Relaxed structures from a DFT study of these cases:
- AlCl3 adsorbed on a full inhibitor layer of aniline (bound by aniline → C6H6N* + ½ H2; 1.9 per nm²) on bare Ru(0001)
- the reaction AlCl3 → AlCl2* + Cl* at a full inhibitor layer of aniline (bound by aniline → C6H6N* + ½ H2; 1.9 per nm²) on bare Ru(0001)
- AlCl3 adsorbed on a full inhibitor layer of aniline (bound by aniline → C6H6N* + ½ H2; 1.9 per nm²), less one molecule per cell, on bare Ru(0001)
- the reaction AlCl3 → AlCl2* + Cl* at a full inhibitor layer of aniline (bound by aniline → C6H6N* + ½ H2; 1.9 per nm²), less one molecule per cell, on bare Ru(0001)

They can include metastable forms and reference structures, such as a clean host or a free molecule. Learned potentials proposed many of the starting structures, and made any amorphous part.

A slab (AlC18Cl3H18N3Ru100), relaxed in r2SCAN+rVV10 with the first 50 atoms held:
143
Lattice="13.485 0 0 -6.7425 11.6784 0 0 0 25" pbc="T T F"
Ru 0 1.557 6
Ru 2.697 1.557 6
Ru 5.394 1.557 6
Ru 8.091 1.557 6
Ru 10.788 1.557 6
Ru -1.349 3.893 6
Ru 1.348 3.893 6
Ru 4.045 3.893 6
Ru 6.742 3.893 6
Ru 9.439 3.893 6
Ru -2.697 6.229 6
Ru 0 6.229 6
Ru 2.697 6.229 6
Ru 5.394 6.229 6
Ru 8.091 6.229 6
Ru -4.046 8.564 6
Ru -1.349 8.564 6
Ru 1.348 8.564 6
Ru 4.045 8.564 6
Ru 6.742 8.564 6
Ru -5.394 10.9 6
Ru -2.697 10.9 6
Ru 0 10.9 6
Ru 2.697 10.9 6
Ru 5.394 10.9 6
Ru 1.348 0.779 8.126
Ru 4.045 0.779 8.126
Ru 6.742 0.779 8.126
Ru 9.439 0.779 8.126
Ru 12.136 0.779 8.126
Ru 0 3.114 8.126
Ru 2.697 3.114 8.126
Ru 5.394 3.114 8.126
Ru 8.091 3.114 8.126
Ru 10.788 3.114 8.126
Ru -1.349 5.45 8.126
Ru 1.348 5.45 8.126
Ru 4.045 5.45 8.126
Ru 6.742 5.45 8.126
Ru 9.439 5.45 8.126
Ru -2.697 7.786 8.126
Ru 0 7.786 8.126
Ru 2.697 7.786 8.126
Ru 5.394 7.786 8.126
Ru 8.091 7.786 8.126
Ru -4.046 10.121 8.126
Ru -1.349 10.121 8.126
Ru 1.348 10.121 8.126
Ru 4.045 10.121 8.126
Ru 6.742 10.121 8.126
Ru 0.001 1.549 10.249
Ru 2.662 1.579 10.202
Ru 5.423 1.564 10.222
Ru 8.102 1.552 10.227
Ru 10.801 1.56 10.228
Ru -1.349 3.893 10.23
Ru 9.446 3.902 10.239
Ru 5.399 6.228 10.236
Ru -1.346 8.563 10.221
Ru -5.391 10.898 10.247
Ru -2.688 10.867 10.218
Ru 1.345 3.906 10.261
Ru 4.068 3.892 10.273
Ru 6.728 3.892 10.259
Ru -2.7 6.224 10.255
Ru 0.004 6.217 10.278
Ru 2.705 6.227 10.282
Ru 8.081 6.228 10.277
Ru -4.048 8.553 10.26
Ru 1.354 8.556 10.262
Ru 4.039 8.575 10.265
Ru 6.749 8.558 10.25
Ru 0.004 10.893 10.273
Ru 2.699 10.902 10.271
Ru 5.394 10.896 10.268
Ru 4.024 0.798 12.193
Ru 1.382 0.745 12.335
Ru 6.763 0.804 12.33
Ru 9.42 0.811 12.27
Ru 12.157 0.763 12.286
Ru 0.033 3.088 12.33
Ru 2.697 3.106 12.281
Ru 8.135 3.097 12.264
Ru 10.774 3.099 12.349
Ru 4.068 5.43 12.34
Ru 6.778 5.401 12.337
Ru 9.45 5.446 12.287
Ru -1.364 5.485 12.338
Ru -2.683 7.793 12.271
Ru -0.021 7.817 12.276
Ru 2.696 7.793 12.295
Ru 5.395 7.812 12.326
Ru -4.034 10.099 12.336
Ru 6.747 10.151 12.276
Ru 5.446 3.006 12.379
Ru 1.367 5.475 12.36
Ru 8.127 7.77 12.353
Ru 1.34 10.079 12.361
Ru -1.37 10.164 12.354
Ru 4.071 10.167 12.352
N 5.781 1.574 14.04
C 4.653 0.713 14.246
C 3.339 1.275 14.303
C 2.13 0.462 14.41
C -1.115 2.572 14.433
C 0.01 4.798 14.448
C 6.885 6.941 14.446
C 4.396 7.098 14.422
C -1.891 10.934 14.375
H 3.268 2.349 14.522
C 11.075 3.194 14.496
C 0.09 3.347 14.456
C -2.47 4.623 14.46
C 5.477 4.897 14.522
C -1.288 5.435 14.494
N 1.177 5.497 14.49
C 6.776 5.499 14.507
C 4.279 5.666 14.501
N 8.07 7.612 14.482
C 5.676 7.736 14.453
C -3.105 10.132 14.483
C -4.408 10.696 14.477
Al 2.256 11.473 14.473
H 12.433 1.524 14.725
H 10.072 5.089 14.746
H 8.825 6.974 14.735
H 3.533 7.698 14.715
H 6.395 1.691 14.849
H 5.408 3.86 14.83
H 0.996 6.467 14.752
Cl 1.237 9.424 14.815
H 10.253 2.644 14.94
H 0.993 2.93 14.886
H 7.612 4.937 14.913
H 3.355 5.246 14.883
H -1.346 6.446 14.888
H 5.77 8.732 14.861
H -3.006 9.12 14.864
H -5.213 10.072 14.851
Cl 4.331 10.685 14.919
H 1.32 0.856 15.023
H -1.033 10.614 14.964
Cl 8.379 0.94 16.197

A slab (AlC18Cl3H18N3Ru100), relaxed in r2SCAN+rVV10 with the first 50 atoms held:
143
Lattice="13.485 0 0 -6.7425 11.6784 0 0 0 25" pbc="T T F"
Ru 0 1.557 6
Ru 2.697 1.557 6
Ru 5.394 1.557 6
Ru 8.091 1.557 6
Ru 10.788 1.557 6
Ru -1.349 3.893 6
Ru 1.348 3.893 6
Ru 4.045 3.893 6
Ru 6.742 3.893 6
Ru 9.439 3.893 6
Ru -2.697 6.229 6
Ru 0 6.229 6
Ru 2.697 6.229 6
Ru 5.394 6.229 6
Ru 8.091 6.229 6
Ru -4.046 8.564 6
Ru -1.349 8.564 6
Ru 1.348 8.564 6
Ru 4.045 8.564 6
Ru 6.742 8.564 6
Ru -5.394 10.9 6
Ru -2.697 10.9 6
Ru 0 10.9 6
Ru 2.697 10.9 6
Ru 5.394 10.9 6
Ru 1.348 0.779 8.126
Ru 4.045 0.779 8.126
Ru 6.742 0.779 8.126
Ru 9.439 0.779 8.126
Ru 12.136 0.779 8.126
Ru 0 3.114 8.126
Ru 2.697 3.114 8.126
Ru 5.394 3.114 8.126
Ru 8.091 3.114 8.126
Ru 10.788 3.114 8.126
Ru -1.349 5.45 8.126
Ru 1.348 5.45 8.126
Ru 4.045 5.45 8.126
Ru 6.742 5.45 8.126
Ru 9.439 5.45 8.126
Ru -2.697 7.786 8.126
Ru 0 7.786 8.126
Ru 2.697 7.786 8.126
Ru 5.394 7.786 8.126
Ru 8.091 7.786 8.126
Ru -4.046 10.121 8.126
Ru -1.349 10.121 8.126
Ru 1.348 10.121 8.126
Ru 4.045 10.121 8.126
Ru 6.742 10.121 8.126
Ru 0.003 1.558 10.237
Ru 8.091 1.553 10.236
Ru -1.346 3.894 10.23
Ru 4.054 3.892 10.246
Ru 6.742 3.881 10.24
Ru 9.445 3.901 10.25
Ru 5.398 6.224 10.227
Ru 4.051 8.546 10.21
Ru -1.35 8.562 10.239
Ru 1.336 8.567 10.243
Ru -2.699 10.9 10.227
Ru 2.692 10.919 10.248
Ru 2.683 1.562 10.251
Ru 5.4 1.55 10.26
Ru 10.797 1.555 10.256
Ru 1.342 3.904 10.254
Ru -2.705 6.234 10.261
Ru 0.002 6.218 10.263
Ru 2.698 6.224 10.27
Ru 8.085 6.238 10.274
Ru -4.052 8.569 10.265
Ru 6.747 8.568 10.271
Ru -5.394 10.903 10.269
Ru -0.011 10.914 10.275
Ru 5.392 10.897 10.28
Ru 1.357 0.8 12.293
Ru 4.033 0.832 12.31
Ru 9.458 0.802 12.31
Ru 12.133 0.789 12.294
Ru 0.036 3.097 12.348
Ru 2.705 3.126 12.266
Ru 5.411 3.126 12.29
Ru 8.135 3.075 12.262
Ru 4.061 5.445 12.346
Ru 6.796 5.371 12.35
Ru 1.375 5.475 12.346
Ru 9.461 5.467 12.288
Ru -2.686 7.801 12.283
Ru -0.004 7.796 12.265
Ru 2.669 7.805 12.266
Ru 5.401 7.773 12.297
Ru -4.048 10.133 12.326
Ru -1.33 10.091 12.345
Ru 1.364 10.123 12.291
Ru 4.034 10.091 12.263
Ru 6.715 10.161 12.349
Ru 6.772 0.802 12.362
Ru 10.793 3.119 12.351
Ru -1.37 5.514 12.36
Ru 8.096 7.786 12.361
C 2.923 0.015 14.413
C 5.423 0.062 14.439
C 4.151 0.763 14.443
C 5.815 4.517 14.405
C -2.376 4.847 14.431
C 6.816 6.81 14.436
C 5.481 7.385 14.419
Cl 2.545 9.332 14.412
C -2.572 9.583 14.449
Al 4.071 11.479 14.372
N 6.563 0.81 14.479
C -1.102 2.75 14.529
C 11.11 3.408 14.496
C 0.129 3.458 14.487
C 0.111 4.909 14.453
C 4.488 5.08 14.492
C 6.964 5.373 14.492
C -1.161 5.599 14.501
N 1.301 5.56 14.483
C 4.345 6.486 14.477
N 7.898 7.647 14.476
C -3.834 10.264 14.481
C -1.32 10.286 14.49
H 2.004 0.534 14.694
H 5.962 3.466 14.674
H 10.187 5.358 14.708
H 1.152 6.545 14.707
H -2.572 8.529 14.733
H 7.357 0.266 14.818
H 3.405 6.886 14.825
H 8.718 7.121 14.779
H 12.429 1.734 14.901
H 4.152 1.762 14.865
H 1.022 3.002 14.903
H 3.669 4.48 14.871
H 7.9 4.963 14.863
H -1.168 6.614 14.888
H 5.386 8.349 14.906
H -4.705 9.742 14.859
H -0.443 9.799 14.906
Cl 6.177 10.729 14.931
H 10.267 2.91 14.965
Cl 10.015 0.499 16.225

A slab (AlC18Cl3H18N3Ru100), relaxed in r2SCAN+rVV10 with the first 50 atoms held:
143
Lattice="13.485 0 0 -6.7425 11.6784 0 0 0 25" pbc="T T F"
Ru 0 1.557 6
Ru 2.697 1.557 6
Ru 5.394 1.557 6
Ru 8.091 1.557 6
Ru 10.788 1.557 6
Ru -1.349 3.893 6
Ru 1.348 3.893 6
Ru 4.045 3.893 6
Ru 6.742 3.893 6
Ru 9.439 3.893 6
Ru -2.697 6.229 6
Ru 0 6.229 6
Ru 2.697 6.229 6
Ru 5.394 6.229 6
Ru 8.091 6.229 6
Ru -4.046 8.564 6
Ru -1.349 8.564 6
Ru 1.348 8.564 6
Ru 4.045 8.564 6
Ru 6.742 8.564 6
Ru -5.394 10.9 6
Ru -2.697 10.9 6
Ru 0 10.9 6
Ru 2.697 10.9 6
Ru 5.394 10.9 6
Ru 1.348 0.779 8.126
Ru 4.045 0.779 8.126
Ru 6.742 0.779 8.126
Ru 9.439 0.779 8.126
Ru 12.136 0.779 8.126
Ru 0 3.114 8.126
Ru 2.697 3.114 8.126
Ru 5.394 3.114 8.126
Ru 8.091 3.114 8.126
Ru 10.788 3.114 8.126
Ru -1.349 5.45 8.126
Ru 1.348 5.45 8.126
Ru 4.045 5.45 8.126
Ru 6.742 5.45 8.126
Ru 9.439 5.45 8.126
Ru -2.697 7.786 8.126
Ru 0 7.786 8.126
Ru 2.697 7.786 8.126
Ru 5.394 7.786 8.126
Ru 8.091 7.786 8.126
Ru -4.046 10.121 8.126
Ru -1.349 10.121 8.126
Ru 1.348 10.121 8.126
Ru 4.045 10.121 8.126
Ru 6.742 10.121 8.126
Ru 8.098 1.547 10.246
Ru 2.667 1.577 10.201
Ru 5.423 1.565 10.209
Ru 10.806 1.569 10.225
Ru -1.345 3.896 10.233
Ru 9.45 3.897 10.248
Ru 5.398 6.22 10.229
Ru -1.345 8.564 10.222
Ru -5.386 10.896 10.243
Ru -2.683 10.867 10.22
Ru 5.392 10.897 10.237
Ru 0.003 1.559 10.251
Ru 1.339 3.907 10.264
Ru 4.068 3.893 10.273
Ru 6.729 3.882 10.261
Ru -2.701 6.227 10.255
Ru 0.004 6.221 10.269
Ru 2.702 6.227 10.277
Ru 8.082 6.227 10.279
Ru -4.05 8.554 10.26
Ru 1.345 8.554 10.266
Ru 4.037 8.564 10.251
Ru 6.754 8.553 10.255
Ru 0.005 10.893 10.29
Ru 2.694 10.894 10.253
Ru 4.029 0.791 12.194
Ru 12.14 0.742 12.285
Ru 1.4 0.763 12.308
Ru 9.461 0.803 12.263
Ru 0.028 3.109 12.331
Ru 2.693 3.104 12.28
Ru 8.137 3.095 12.277
Ru 10.787 3.11 12.339
Ru 4.057 5.428 12.336
Ru 6.779 5.394 12.336
Ru -1.369 5.509 12.346
Ru 9.453 5.451 12.293
Ru -2.687 7.804 12.271
Ru -0.026 7.828 12.276
Ru 2.69 7.792 12.293
Ru 5.394 7.791 12.304
Ru -4.033 10.099 12.341
Ru 6.724 10.146 12.274
Ru 4.066 10.152 12.298
Ru 6.764 0.802 12.39
Ru 5.438 3.006 12.385
Ru 1.363 5.478 12.354
Ru 8.112 7.772 12.358
Ru 1.371 10.076 12.365
Ru -1.359 10.152 12.377
N 5.721 1.594 14.057
C 4.595 0.722 14.25
C 3.278 1.277 14.297
Cl 5.423 10.924 14.292
Al 8.389 0.264 14.355
C 2.078 0.457 14.403
C -2.479 4.822 14.424
C 4.296 6.948 14.402
C 6.793 6.936 14.44
C 5.539 7.661 14.436
C -1.93 10.944 14.386
H 3.2 2.353 14.508
C -1.226 2.716 14.509
C 0.015 3.422 14.472
C 11.001 3.387 14.498
C 5.497 4.82 14.523
C 0.005 4.875 14.451
N 1.198 5.523 14.489
C 4.257 5.521 14.501
C 6.76 5.491 14.508
C -1.262 5.57 14.498
N 7.951 7.658 14.483
C -3.14 10.14 14.495
C -4.444 10.695 14.479
H 10.079 5.337 14.686
H 1.053 6.504 14.732
H 3.397 7.503 14.68
H 12.272 1.684 14.829
H 8.718 7.056 14.778
H -5.25 10.062 14.831
H 6.223 1.837 14.913
H 10.141 2.887 14.927
H 0.895 2.966 14.91
H 5.479 3.791 14.852
H 7.624 4.976 14.918
H 3.352 5.055 14.872
H -1.272 6.594 14.862
H 5.562 8.654 14.86
H -3.037 9.129 14.877
H 1.25 0.848 14.991
Cl 1.521 9.78 14.963
H -1.08 10.633 14.992
Cl 8.233 1.356 16.21

A slab (AlC18Cl3H18N3Ru100), relaxed in r2SCAN+rVV10 with the first 50 atoms held:
143
Lattice="13.485 0 0 -6.7425 11.6784 0 0 0 25" pbc="T T F"
Ru 0 1.557 6
Ru 2.697 1.557 6
Ru 5.394 1.557 6
Ru 8.091 1.557 6
Ru 10.788 1.557 6
Ru -1.349 3.893 6
Ru 1.348 3.893 6
Ru 4.045 3.893 6
Ru 6.742 3.893 6
Ru 9.439 3.893 6
Ru -2.697 6.229 6
Ru 0 6.229 6
Ru 2.697 6.229 6
Ru 5.394 6.229 6
Ru 8.091 6.229 6
Ru -4.046 8.564 6
Ru -1.349 8.564 6
Ru 1.348 8.564 6
Ru 4.045 8.564 6
Ru 6.742 8.564 6
Ru -5.394 10.9 6
Ru -2.697 10.9 6
Ru 0 10.9 6
Ru 2.697 10.9 6
Ru 5.394 10.9 6
Ru 1.348 0.779 8.126
Ru 4.045 0.779 8.126
Ru 6.742 0.779 8.126
Ru 9.439 0.779 8.126
Ru 12.136 0.779 8.126
Ru 0 3.114 8.126
Ru 2.697 3.114 8.126
Ru 5.394 3.114 8.126
Ru 8.091 3.114 8.126
Ru 10.788 3.114 8.126
Ru -1.349 5.45 8.126
Ru 1.348 5.45 8.126
Ru 4.045 5.45 8.126
Ru 6.742 5.45 8.126
Ru 9.439 5.45 8.126
Ru -2.697 7.786 8.126
Ru 0 7.786 8.126
Ru 2.697 7.786 8.126
Ru 5.394 7.786 8.126
Ru 8.091 7.786 8.126
Ru -4.046 10.121 8.126
Ru -1.349 10.121 8.126
Ru 1.348 10.121 8.126
Ru 4.045 10.121 8.126
Ru 6.742 10.121 8.126
Ru 2.69 1.558 10.25
Ru 10.799 1.559 10.232
Ru -1.344 3.897 10.23
Ru 4.056 3.889 10.244
Ru 6.742 3.879 10.245
Ru 9.443 3.893 10.249
Ru 5.397 6.223 10.219
Ru -1.345 8.56 10.238
Ru 4.039 8.566 10.247
Ru -5.382 10.904 10.248
Ru -2.693 10.904 10.225
Ru 5.397 10.899 10.239
Ru 5.392 1.548 10.269
Ru 8.096 1.549 10.257
Ru -0.001 1.562 10.258
Ru 1.344 3.904 10.253
Ru -2.706 6.232 10.259
Ru 0.001 6.219 10.266
Ru 2.696 6.231 10.266
Ru 8.083 6.232 10.274
Ru -4.047 8.562 10.261
Ru 1.345 8.557 10.252
Ru 6.756 8.556 10.254
Ru 0.006 10.901 10.271
Ru 2.697 10.906 10.259
Ru 12.139 0.737 12.296
Ru 1.371 0.802 12.291
Ru 4.02 0.831 12.349
Ru 9.424 0.795 12.299
Ru 0.031 3.107 12.322
Ru 2.707 3.122 12.269
Ru 5.413 3.12 12.296
Ru 8.122 3.088 12.28
Ru 10.785 3.107 12.331
Ru 4.049 5.437 12.322
Ru 6.778 5.387 12.338
Ru 9.451 5.45 12.293
Ru 1.364 5.465 12.349
Ru -2.692 7.799 12.284
Ru 0.008 7.793 12.273
Ru 2.682 7.787 12.281
Ru 5.396 7.785 12.29
Ru -4.052 10.114 12.328
Ru -1.333 10.101 12.303
Ru 1.401 10.074 12.341
Ru 6.733 10.144 12.277
Ru 4.079 10.153 12.298
Ru 6.754 0.814 12.364
Ru -1.379 5.511 12.351
Ru 8.1 7.779 12.357
Cl 5.503 10.897 14.294
C 2.794 0.093 14.416
C 5.586 4.703 14.415
C 0.019 4.84 14.448
C -2.467 4.896 14.406
C 4.277 6.773 14.422
C 6.77 6.889 14.435
C 5.484 7.559 14.421
C -2.841 9.585 14.399
C -1.536 10.211 14.437
Al 8.369 0.175 14.488
C 4.067 0.76 14.499
C -1.305 2.737 14.509
C -0.031 3.387 14.469
C 10.956 3.46 14.485
N 1.234 5.448 14.487
C 4.307 5.351 14.476
C 6.812 5.444 14.488
C -1.218 5.589 14.493
N 7.901 7.654 14.483
C -4.046 10.343 14.479
C -1.467 11.651 14.464
N 6.498 0.614 14.598
H 1.906 0.667 14.694
H 5.626 3.645 14.686
H 10.116 5.448 14.678
H 3.36 7.274 14.725
H -2.893 8.535 14.69
H 12.139 1.708 14.84
H 3.434 4.824 14.844
H 1.118 6.428 14.751
H 8.683 7.073 14.784
H -4.953 9.863 14.827
H 4.114 1.756 14.929
H 0.826 2.893 14.914
H 10.079 2.992 14.912
H 7.699 4.963 14.889
H -1.179 6.608 14.87
H 5.455 8.544 14.867
Cl 1.728 9.608 14.86
H -0.722 9.67 14.9
H 6.364 1.553 14.96
Cl 9.136 1.058 16.297

A slab (C18H18N3Ru100), relaxed in r2SCAN+rVV10 with the first 50 atoms held:
139
Lattice="13.485 0 0 -6.7425 11.6784 0 0 0 22.5" pbc="T T F"
Ru 0 1.557 6
Ru 2.697 1.557 6
Ru 5.394 1.557 6
Ru 8.091 1.557 6
Ru 10.788 1.557 6
Ru -1.349 3.893 6
Ru 1.348 3.893 6
Ru 4.045 3.893 6
Ru 6.742 3.893 6
Ru 9.439 3.893 6
Ru -2.697 6.229 6
Ru 0 6.229 6
Ru 2.697 6.229 6
Ru 5.394 6.229 6
Ru 8.091 6.229 6
Ru -4.046 8.564 6
Ru -1.349 8.564 6
Ru 1.348 8.564 6
Ru 4.045 8.564 6
Ru 6.742 8.564 6
Ru -5.394 10.9 6
Ru -2.697 10.9 6
Ru 0 10.9 6
Ru 2.697 10.9 6
Ru 5.394 10.9 6
Ru 1.348 0.779 8.126
Ru 4.045 0.779 8.126
Ru 6.742 0.779 8.126
Ru 9.439 0.779 8.126
Ru 12.136 0.779 8.126
Ru 0 3.114 8.126
Ru 2.697 3.114 8.126
Ru 5.394 3.114 8.126
Ru 8.091 3.114 8.126
Ru 10.788 3.114 8.126
Ru -1.349 5.45 8.126
Ru 1.348 5.45 8.126
Ru 4.045 5.45 8.126
Ru 6.742 5.45 8.126
Ru 9.439 5.45 8.126
Ru -2.697 7.786 8.126
Ru 0 7.786 8.126
Ru 2.697 7.786 8.126
Ru 5.394 7.786 8.126
Ru 8.091 7.786 8.126
Ru -4.046 10.121 8.126
Ru -1.349 10.121 8.126
Ru 1.348 10.121 8.126
Ru 4.045 10.121 8.126
Ru 6.742 10.121 8.126
Ru 2.692 1.562 10.24
Ru 8.096 1.555 10.248
Ru -1.35 3.892 10.226
Ru 1.348 3.901 10.25
Ru 4.052 3.891 10.246
Ru 6.743 3.882 10.247
Ru 9.44 3.9 10.245
Ru 5.397 6.228 10.226
Ru -1.344 8.555 10.24
Ru 4.04 8.566 10.246
Ru 6.747 8.563 10.248
Ru -2.695 10.906 10.226
Ru 5.4 1.543 10.277
Ru -0.004 1.553 10.254
Ru 10.798 1.557 10.262
Ru -2.706 6.231 10.258
Ru 0.007 6.218 10.266
Ru 2.7 6.231 10.264
Ru 8.082 6.233 10.277
Ru -4.043 8.565 10.265
Ru 1.353 8.566 10.261
Ru -5.388 10.903 10.255
Ru 0.002 10.905 10.252
Ru 2.702 10.909 10.258
Ru 5.398 10.901 10.257
Ru 12.152 0.721 12.315
Ru 1.347 0.778 12.293
Ru 4.022 0.832 12.348
Ru 9.446 0.761 12.293
Ru 0.035 3.083 12.32
Ru 2.706 3.119 12.271
Ru 5.414 3.113 12.292
Ru 8.104 3.095 12.27
Ru 10.769 3.105 12.347
Ru 4.05 5.436 12.325
Ru 6.774 5.406 12.34
Ru 9.444 5.448 12.294
Ru -1.359 5.488 12.325
Ru -2.677 7.782 12.29
Ru 0.036 7.801 12.278
Ru 2.67 7.839 12.306
Ru 5.387 7.828 12.317
Ru -4.045 10.13 12.318
Ru -1.31 10.09 12.318
Ru 1.395 10.103 12.294
Ru 4.04 10.162 12.294
Ru 6.724 10.158 12.284
Ru 6.786 0.79 12.366
Ru 1.362 5.466 12.362
Ru 8.11 7.791 12.354
C 2.937 0.042 14.443
C 5.433 0.054 14.447
C -1.173 2.505 14.419
C -0.013 4.712 14.445
C 4.302 7.014 14.41
C 6.793 6.988 14.448
C 5.546 7.729 14.45
C -2.586 9.591 14.418
N 6.644 0.678 14.493
C 4.171 0.772 14.497
C 11.027 3.142 14.499
C 0.046 3.262 14.453
C -2.503 4.57 14.46
C 5.49 4.867 14.451
C -1.305 5.366 14.481
N 1.161 5.4 14.497
C 6.755 5.54 14.493
C 4.252 5.581 14.477
N 7.961 7.689 14.492
C -3.836 10.288 14.473
C -1.327 10.28 14.451
H 2.02 0.566 14.718
H 12.363 1.449 14.688
H 5.471 3.812 14.729
H 10.049 5.054 14.749
H 0.979 6.373 14.747
H 3.398 7.564 14.678
H -2.592 8.534 14.693
H 6.532 1.649 14.782
H 8.722 7.064 14.757
H -4.709 9.764 14.845
H 4.173 1.775 14.913
H 10.19 2.589 14.909
H 0.943 2.82 14.873
H 7.615 5.019 14.902
H 3.35 5.112 14.852
H -1.348 6.369 14.895
H 5.575 8.734 14.856
H -0.451 9.79 14.862

A slab (AlC12Cl3H12N2Ru100), relaxed in r2SCAN+rVV10 with the first 50 atoms held:
130
Lattice="13.485 0 0 -6.7425 11.6784 0 0 0 22.5" pbc="T T F"
Ru 0 1.557 6
Ru 2.697 1.557 6
Ru 5.394 1.557 6
Ru 8.091 1.557 6
Ru 10.788 1.557 6
Ru -1.349 3.893 6
Ru 1.348 3.893 6
Ru 4.045 3.893 6
Ru 6.742 3.893 6
Ru 9.439 3.893 6
Ru -2.697 6.229 6
Ru 0 6.229 6
Ru 2.697 6.229 6
Ru 5.394 6.229 6
Ru 8.091 6.229 6
Ru -4.046 8.564 6
Ru -1.349 8.564 6
Ru 1.348 8.564 6
Ru 4.045 8.564 6
Ru 6.742 8.564 6
Ru -5.394 10.9 6
Ru -2.697 10.9 6
Ru 0 10.9 6
Ru 2.697 10.9 6
Ru 5.394 10.9 6
Ru 1.348 0.779 8.126
Ru 4.045 0.779 8.126
Ru 6.742 0.779 8.126
Ru 9.439 0.779 8.126
Ru 12.136 0.779 8.126
Ru 0 3.114 8.126
Ru 2.697 3.114 8.126
Ru 5.394 3.114 8.126
Ru 8.091 3.114 8.126
Ru 10.788 3.114 8.126
Ru -1.349 5.45 8.126
Ru 1.348 5.45 8.126
Ru 4.045 5.45 8.126
Ru 6.742 5.45 8.126
Ru 9.439 5.45 8.126
Ru -2.697 7.786 8.126
Ru 0 7.786 8.126
Ru 2.697 7.786 8.126
Ru 5.394 7.786 8.126
Ru 8.091 7.786 8.126
Ru -4.046 10.121 8.126
Ru -1.349 10.121 8.126
Ru 1.348 10.121 8.126
Ru 4.045 10.121 8.126
Ru 6.742 10.121 8.126
Ru 2.686 1.562 10.238
Ru -2.707 6.23 10.24
Ru 0.019 6.225 10.228
Ru 5.391 6.228 10.226
Ru -1.347 8.556 10.245
Ru 4.043 8.564 10.242
Ru 6.744 8.56 10.249
Ru -2.695 10.9 10.228
Ru 5.396 1.55 10.26
Ru -0.007 1.564 10.267
Ru 8.095 1.551 10.25
Ru 10.8 1.554 10.252
Ru -1.342 3.892 10.27
Ru 1.346 3.901 10.252
Ru 4.052 3.892 10.256
Ru 6.744 3.881 10.255
Ru 9.446 3.902 10.257
Ru 2.703 6.234 10.256
Ru 8.083 6.236 10.267
Ru -4.046 8.566 10.266
Ru 1.352 8.57 10.258
Ru -5.392 10.905 10.261
Ru -0.002 10.904 10.262
Ru 2.698 10.905 10.263
Ru 5.398 10.904 10.257
Ru 9.469 0.736 12.288
Ru 12.145 0.721 12.302
Ru 1.32 0.783 12.298
Ru 4.028 0.824 12.319
Ru 2.682 3.135 12.269
Ru 5.392 3.111 12.296
Ru 8.114 3.107 12.273
Ru 10.759 3.094 12.338
Ru 4.033 5.438 12.339
Ru 6.773 5.404 12.334
Ru -1.341 5.503 12.295
Ru 1.335 5.465 12.292
Ru 9.475 5.459 12.284
Ru -2.663 7.741 12.298
Ru 0.036 7.743 12.289
Ru 2.656 7.819 12.308
Ru 5.388 7.817 12.327
Ru -4.047 10.129 12.327
Ru -1.316 10.077 12.34
Ru 1.392 10.098 12.293
Ru 4.043 10.148 12.294
Ru 6.72 10.148 12.287
Ru 6.773 0.793 12.351
Ru 0.037 3.108 12.363
Ru 8.113 7.785 12.358
C 5.46 0.046 14.437
C 4.185 0.743 14.449
C 5.537 4.805 14.435
C 6.831 6.933 14.443
C 4.338 6.954 14.444
C -3.779 11.668 14.423
N 6.598 0.797 14.469
Al -1.518 4.462 14.517
C 4.292 5.522 14.489
C 6.799 5.484 14.488
N 7.996 7.637 14.479
C 5.58 7.673 14.457
C -2.519 9.557 14.454
C -3.784 10.237 14.479
C -1.277 10.271 14.493
H 2.046 0.509 14.706
H 5.537 3.746 14.706
H 3.439 7.498 14.732
H -2.5 8.503 14.739
H 7.392 0.243 14.787
Cl 10.301 2.903 14.782
H 8.766 7.028 14.762
H 4.18 1.74 14.875
Cl 0.255 3.094 14.884
H 3.423 5.038 14.923
H 7.667 4.963 14.883
H 5.611 8.671 14.879
H -4.646 9.708 14.869
H -0.395 9.779 14.889
Cl -1.756 5.733 16.224
